Relaxed crystal structures

La2MnRuP2O2 (P-4m2), relaxed in r2SCAN:
{"group": "P-4m2", "cell": {"a": 3.983, "c": 8.762}, "sites": [["La", "2g", 0, 0.5, 0.1438], ["Mn", "1d", 0, 0, 0.5], ["Ru", "1c", 0.5, 0.5, 0.5], ["P", "2g", 0, 0.5, 0.6432], ["O", "1a", 0, 0, 0], ["O", "1b", 0.5, 0.5, 0]]}

Zr12Ti3MnRu8O4 (R-3m), relaxed in r2SCAN:
{"group": "R-3m", "cell": {"a": 8.532, "c": 21.197}, "sites": [["Zr", "18h", 0.1292, 0.8708, 0.1889], ["Zr", "18h", 0.8734, 0.1266, 0.0617], ["Mn", "3b", 0, 0, 0.5], ["Ti", "9e", 0.5, 0, 0], ["Ru", "6c", 0, 0, 0.2914], ["Ru", "18h", 0.89, 0.11, 0.4023], ["O", "3a", 0, 0, 0], ["O", "9d", 0.5, 0, 0.5]]}

Hf3Mn2RuO (F-43m), relaxed in r2SCAN:
{"group": "F-43m", "cell": {"a": 11.936}, "sites": [["Hf", "24f", 0.1948, 0, 0], ["Hf", "24g", 0.5592, 0.25, 0.25], ["Mn", "16e", 0.374, 0.374, 0.374], ["Mn", "16e", 0.1686, 0.1686, 0.1686], ["Ru", "16e", 0.5819, 0.5819, 0.5819], ["O", "16e", 0.8746, 0.8746, 0.8746]]}

Zr6MnRu3Ga2O2 (R-3m), relaxed in r2SCAN:
{"group": "R-3m", "cell": {"a": 8.531, "c": 20.84}, "sites": [["Zr", "18h", 0.1303, 0.8697, 0.1893], ["Zr", "18h", 0.8719, 0.1281, 0.0609], ["Ga", "3b", 0, 0, 0.5], ["Ga", "9e", 0.5, 0, 0], ["Mn", "6c", 0, 0, 0.2973], ["Ru", "18h", 0.8862, 0.1138, 0.4037], ["O", "3a", 0, 0, 0], ["O", "9d", 0.5, 0, 0.5]]}

Zr12Ti3CrRu8O4 (R-3m), relaxed in r2SCAN:
{"group": "R-3m", "cell": {"a": 8.52, "c": 21.259}, "sites": [["Zr", "18h", 0.1295, 0.8705, 0.1891], ["Zr", "18h", 0.8732, 0.1268, 0.0617], ["Cr", "3b", 0, 0, 0.5], ["Ti", "9e", 0.5, 0, 0], ["Ru", "6c", 0, 0, 0.2913], ["Ru", "18h", 0.8898, 0.1102, 0.4018], ["O", "3a", 0, 0, 0], ["O", "9d", 0.5, 0, 0.5]]}

Zr6MnRu3Ga2O2 (R-3m), relaxed in PBEsol:
{"group": "R-3m", "cell": {"a": 8.426, "c": 20.595}, "sites": [["Zr", "18h", 0.1285, 0.8715, 0.1909], ["Zr", "18h", 0.871, 0.129, 0.0606], ["Ga", "3b", 0, 0, 0.5], ["Ga", "9e", 0.5, 0, 0], ["Mn", "6c", 0, 0, 0.2947], ["Ru", "18h", 0.8881, 0.1119, 0.4028], ["O", "3a", 0, 0, 0], ["O", "9d", 0.5, 0, 0.5]]}

Zr6MnRu3Ga2O2 (Imm2), relaxed in r2SCAN:
{"group": "Imm2", "cell": {"a": 8.517, "b": 8.559, "c": 12.054}, "sites": [["Zr", "2a", 0, 0, 0.194], ["Zr", "2a", 0, 0, 0.8002], ["Zr", "8e", 0.1982, 0.1928, -0.0077], ["Zr", "2b", 0, 0.5, 0.554], ["Zr", "2b", 0, 0.5, 0.9325], ["Zr", "8e", 0.3087, 0.8086, 0.245], ["Ga", "4d", 0, 0.746, 0.3762], ["Mn", "4c", 0.7509, 0, 0.619], ["Ga", "4d", 0, 0.3343, 0.1628], ["Ru", "4c", 0.3301, 0, 0.8287], ["Ru", "4d", 0, 0.1628, 0.5812], ["Ru", "4c", 0.1653, 0, 0.4099], ["O", "4d", 0, 0.7481, 0.8702], ["O", "4c", 0.7475, 0, 0.1206]]}
